Relaxed surfaces of Ti7Mn8Sn5 (P4/m)

Miller indices refer to the conventional cell with roughly a = 9.1 Å, c = 4.1 Å. A slab's termination, or an adsorbate's site, needn't be the most stable one. Unless it was free, the lattice is the bulk crystal's, which may come from another functional.

A (311) slab (40 Mn, 25 Sn and 35 Ti atoms, net moment 94.1 μB), relaxed in r2SCAN:
100
Lattice="10.1328 0 0 -4.6153 14.3555 0 0 0 24.2017" pbc="T T F"
Sn 8.565 2.803 7.207
Sn 3.626 5.69 7.156
Sn -1.38 8.549 7.171
Sn 3.752 11.381 7.197
Sn -1.175 14.273 7.18
Mn 0.932 1.339 7.403
Mn 6.093 4.213 7.389
Mn -1.455 5.66 7.369
Mn 1.069 7.086 7.403
Mn 3.709 8.509 7.429
Mn -1.258 11.426 7.425
Mn 1.314 12.795 7.428
Mn 3.914 14.267 7.404
Ti 3.517 2.811 7.473
Ti 0.974 4.272 7.516
Ti 6.168 7.148 7.549
Ti 6.253 9.982 7.494
Ti -3.783 12.901 7.526
Ti 5.983 1.398 7.582
Ti 1.148 10.028 7.586
Mn 4.368 1.231 9.732
Ti 9.415 1.282 9.674
Mn 6.974 2.683 9.706
Mn -0.614 4.088 9.701
Ti 4.493 4.141 9.702
Ti 2.022 5.544 9.712
Ti -0.536 7.002 9.674
Mn 4.579 6.969 9.704
Mn 7.164 8.422 9.71
Mn -0.466 9.825 9.733
Ti 4.621 9.851 9.749
Ti 4.719 12.701 9.739
Ti -0.349 12.76 9.717
Mn -2.797 14.181 9.71
Sn 1.88 2.653 9.787
Sn 7.063 5.536 9.76
Sn 2.086 8.424 9.764
Sn -2.886 11.285 9.811
Mn 2.158 11.26 9.776
Sn 2.223 14.137 9.777
Ti 2.759 1.111 12.101
Ti 7.825 1.111 12.101
Mn 0.28 2.547 12.075
Sn 5.317 2.552 12.072
Mn 2.875 3.978 12.093
Ti 7.929 3.994 12.054
Sn 0.369 5.386 12.105
Mn 5.452 5.423 12.087
Mn -2.11 6.86 12.067
Ti 2.975 6.858 12.09
Ti 0.451 8.289 12.101
Sn 5.517 8.289 12.101
Ti -2.073 9.721 12.111
Mn 3.012 9.718 12.134
Sn 0.533 11.193 12.097
Mn 5.583 11.155 12.115
Mn -1.973 12.601 12.108
Ti 3.106 12.585 12.147
Sn -4.415 14.026 12.129
Mn 0.622 14.032 12.127
Sn 8.812 2.442 14.424
Mn -1.256 5.319 14.426
Sn 3.789 5.293 14.391
Sn -1.184 8.155 14.438
Sn 3.972 11.042 14.441
Sn -0.978 13.926 14.415
Ti 6.235 0.941 14.528
Mn 1.149 0.992 14.47
Mn 3.699 2.398 14.492
Ti 1.251 3.819 14.485
Ti 6.316 3.877 14.463
Ti 6.414 6.727 14.453
Mn 1.368 6.753 14.468
Mn 3.871 8.157 14.492
Ti 1.439 9.577 14.528
Mn 6.456 9.609 14.497
Ti -1.12 11.035 14.49
Ti -3.591 12.437 14.5
Mn 1.516 12.49 14.501
Mn 4.061 13.895 14.496
Ti 9.667 0.825 16.619
Ti -0.246 6.55 16.615
Ti 4.686 3.677 16.675
Ti 4.782 6.597 16.708
Ti 4.867 9.431 16.652
Ti -0.072 12.307 16.686
Ti -2.615 13.768 16.729
Mn 4.586 0.884 16.798
Mn 7.121 2.311 16.798
Mn -0.412 3.783 16.774
Mn 2.16 5.153 16.777
Mn 7.326 8.069 16.773
Mn -0.167 9.493 16.798
Mn 2.357 10.919 16.832
Mn 4.942 12.365 16.812
Sn 2.077 2.306 17.021
Sn 7.283 5.197 17.004
Sn 2.282 8.029 17.03
Sn -2.724 10.888 17.046
Sn 2.47 13.775 16.995

A (001) slab (24 Mn, 15 Sn and 21 Ti atoms, net moment 62 μB), relaxed in r2SCAN with the first 20 atoms held:
60
Lattice="9.3319 0 0 0 9.3319 0 0 0 24.5706" pbc="T T F"
Sn 0 0 11.298
Ti 2.782 0.919 11.298
Sn 5.618 1.901 11.298
Ti 8.413 2.782 11.298
Sn 1.901 3.714 11.298
Ti 4.666 4.666 11.298
Sn 7.431 5.618 11.298
Ti 0.919 6.55 11.298
Sn 3.714 7.431 11.298
Ti 6.55 8.413 11.298
Ti 4.666 0 13.272
Mn 7.476 0.945 13.272
Mn 0.945 1.856 13.272
Mn 3.721 2.801 13.272
Mn 6.531 3.721 13.272
Ti 0 4.666 13.272
Mn 2.801 5.611 13.272
Mn 5.611 6.531 13.272
Mn 8.387 7.476 13.272
Mn 1.856 8.387 13.272
Sn 0 0 7.386
Sn 5.606 1.891 7.376
Sn 1.891 3.726 7.376
Sn 7.441 5.606 7.376
Sn 3.726 7.441 7.376
Ti 2.799 0.949 7.589
Ti 8.383 2.799 7.589
Ti 4.666 4.666 7.617
Ti 0.949 6.533 7.589
Ti 6.533 8.383 7.589
Mn 7.489 0.951 9.341
Mn 0.951 1.843 9.341
Mn 8.381 7.489 9.341
Mn 1.843 8.381 9.341
Ti 4.666 0 9.38
Mn 3.73 2.806 9.374
Mn 6.526 3.73 9.374
Ti 0 4.666 9.38
Mn 2.806 5.602 9.374
Mn 5.602 6.526 9.374
Sn 0 0 15.242
Sn 5.613 1.898 15.221
Sn 1.898 3.719 15.221
Ti 4.666 4.666 15.249
Sn 7.434 5.613 15.221
Sn 3.719 7.434 15.221
Ti 2.788 0.919 15.259
Ti 8.413 2.788 15.259
Ti 0.919 6.544 15.259
Ti 6.544 8.413 15.259
Ti 4.666 0 17.163
Mn 7.456 0.996 17.202
Mn 0.996 1.876 17.202
Mn 3.741 2.804 17.189
Mn 6.528 3.741 17.189
Ti 0 4.666 17.163
Mn 2.804 5.591 17.189
Mn 5.591 6.528 17.189
Mn 8.336 7.456 17.202
Mn 1.876 8.336 17.202

A (211) slab (32 Mn, 20 Sn and 28 Ti atoms, net moment 75.1 μB), relaxed in r2SCAN with the first 30 atoms held:
80
Lattice="10.1328 0 0 -3.0769 11.831 0 0 0 26.1984" pbc="T T F"
Ti 1.22 1.907 11.094
Ti 6.287 1.907 11.094
Sn 3.766 3.321 11.359
Mn 8.866 3.323 11.374
Mn 1.321 4.722 11.672
Ti 6.364 4.731 11.653
Mn 3.878 6.133 11.944
Sn -1.195 6.095 11.97
Ti 1.417 7.55 12.238
Mn 6.457 7.522 12.246
Ti -1.087 8.941 12.528
Sn 3.979 8.941 12.528
Ti 6.541 10.331 12.819
Mn 1.501 10.359 12.811
Mn 4.08 11.748 13.112
Sn -0.98 11.786 13.086
Ti 4.671 1.319 13.404
Mn 9.714 1.328 13.384
Mn 2.169 2.727 13.682
Sn 7.269 2.729 13.698
Ti -0.318 4.143 13.962
Ti 4.748 4.143 13.962
Sn 2.228 5.556 14.227
Mn 7.328 5.559 14.243
Mn -0.217 6.957 14.54
Ti 4.825 6.966 14.521
Sn 7.399 8.33 14.838
Mn 2.339 8.368 14.812
Ti -0.122 9.785 15.106
Mn 4.919 9.757 15.114
Sn 2.071 7.474 7.397
Mn -0.442 8.753 7.676
Sn 7.211 10.212 7.83
Ti 4.611 8.766 7.977
Mn 2.16 10.167 7.996
Sn 5.284 1.148 8.338
Ti 4.718 11.532 8.339
Ti -0.413 11.565 8.48
Mn 0.272 1.124 8.58
Mn 2.834 2.483 8.835
Sn 0.382 3.928 8.942
Ti 7.885 2.568 8.972
Mn 5.474 3.9 9.123
Mn 8.027 5.299 9.376
Ti 2.906 5.472 9.374
Ti 0.415 6.738 9.663
Sn 5.555 6.687 9.656
Ti -2.092 8.245 9.938
Mn 3.045 8.142 10.01
Mn 5.617 9.534 10.236
Sn 0.557 9.566 10.276
Mn -2.002 10.932 10.545
Ti 3.107 10.937 10.524
Mn 3.725 0.502 10.835
Sn 8.79 0.496 10.872
Ti -2.672 11.16 15.399
Sn 2.44 11.17 15.356
Mn 3.052 0.736 15.703
Ti 8.066 0.709 15.718
Sn 0.527 2.168 15.897
Mn 5.596 2.123 15.989
Ti 3.151 3.436 16.225
Mn 8.186 3.55 16.214
Mn 0.653 4.925 16.57
Sn 5.784 5.021 16.63
Ti 8.412 6.253 16.651
Ti 3.225 6.336 16.778
Mn 5.764 7.813 17.061
Ti 3.339 9.135 17.215
Sn 0.742 7.731 17.277
Mn -1.696 9.181 17.347
Mn 0.824 10.549 17.647
Ti 1.484 0.096 17.804
Sn 5.884 10.478 17.891
Mn 6.498 0.108 17.961
Ti 9.067 1.496 18.116
Ti 6.666 2.778 18.24
Sn 4.05 1.416 18.407
Mn 1.563 2.822 18.416
Mn 3.975 4.246 18.56
